Relaxed surfaces of NaCu3Mn4O12 (Im-3)

Miller indices refer to the conventional cell with roughly a = 7.2 Å. A slab's termination, or an adsorbate's site, needn't be the most stable one. Unless it was free, the lattice is the bulk crystal's, which may come from another functional.

A (310) slab (15 Cu, 20 Mn, 5 Na and 60 O atoms, net moment 49.3 μB), relaxed in r2SCAN with the first 39 atoms held:
100
Lattice="7.137 0 0 -3.5685 11.2845 0 0 0 26.699" pbc="T T F"
O 1.373 3.485 11.205
O 5.764 3.485 11.205
O 0 11.049 11.329
Mn 1.784 0 11.924
Mn 5.353 0 11.924
Cu 0 5.642 11.924
Cu 3.568 5.642 11.924
O 0 0.235 12.518
O -1.373 7.799 12.643
O 1.373 7.799 12.643
O 3.568 3.93 12.718
O 2.274 1.563 12.878
O 4.863 1.563 12.878
Mn 1.784 3.385 13.052
Mn 5.353 3.385 13.052
Cu 0 9.028 13.052
Na 3.568 9.028 13.052
O -1.295 5.208 13.226
O 1.295 5.208 13.226
O 0 2.84 13.387
O -1.373 10.256 13.462
O 1.373 10.256 13.462
O 3.568 6.535 13.586
Cu 0 1.128 14.181
Cu 3.568 1.128 14.181
Mn -1.784 6.771 14.181
Mn 1.784 6.771 14.181
O 0 7.006 14.775
O 2.196 3.285 14.9
O 4.941 3.285 14.9
O 3.568 10.701 14.975
O -2.274 8.333 15.135
O 2.274 8.333 15.135
Na 0 4.514 15.309
Cu 3.568 4.514 15.309
Mn -1.784 10.156 15.309
Mn 1.784 10.156 15.309
O 2.274 0.694 15.483
O 4.863 0.694 15.483
O 0 1.25 7.928
Cu 3.568 3.987 7.881
O 2.313 5.45 8.106
O 4.823 5.45 8.106
Cu 0 3.059 8.154
O 1.99 2.931 8.44
O 5.147 2.931 8.44
Na 0 6.925 8.39
O -2.104 10.495 8.501
O 2.104 10.495 8.501
O 3.568 0.585 8.62
Mn 1.728 0.921 8.63
Mn 5.409 0.921 8.63
Cu 3.568 6.736 8.562
O 0 4.666 8.99
O -2.241 7.894 8.973
O 2.241 7.894 8.973
Cu 0 10.166 9.52
Cu 3.568 10.023 9.596
Mn 1.763 4.595 9.699
Mn 5.374 4.595 9.699
O 0 8.43 10.242
O 3.568 4.628 10.275
O 1.418 1.074 10.382
O 5.719 1.074 10.382
O -1.343 6.073 10.655
O 1.343 6.073 10.655
Mn -1.813 7.893 10.726
Mn 1.813 7.893 10.726
Cu 0 2.262 10.849
Na 3.568 2.265 10.861
O -2.284 9.729 10.95
O 2.284 9.729 10.95
O 3.568 7.382 11.177
O 2.221 5.737 15.74
O 4.916 5.737 15.74
O 0 2.056 15.822
O 0 9.598 15.786
Cu 3.568 7.863 16.432
Mn 1.809 2.253 16.503
Mn 5.328 2.253 16.503
Cu 0 7.816 16.533
O 3.568 2.448 17.059
O -2.172 10.196 17.25
O 2.172 10.196 17.25
O 1.342 3.865 17.419
O 5.794 3.865 17.419
O 0 6.118 17.435
Mn 1.839 5.489 17.469
Mn 5.298 5.489 17.469
Cu 0 0.168 17.619
Na 3.568 0.179 17.658
O -2.15 7.528 17.705
O 2.15 7.528 17.705
O 1.355 1.307 17.958
O 5.782 1.307 17.958
O 3.568 5.33 18.03
Mn -1.894 9.008 18.553
Mn 1.894 9.008 18.553
O 0 9.061 18.711
O 3.568 9.197 19.269
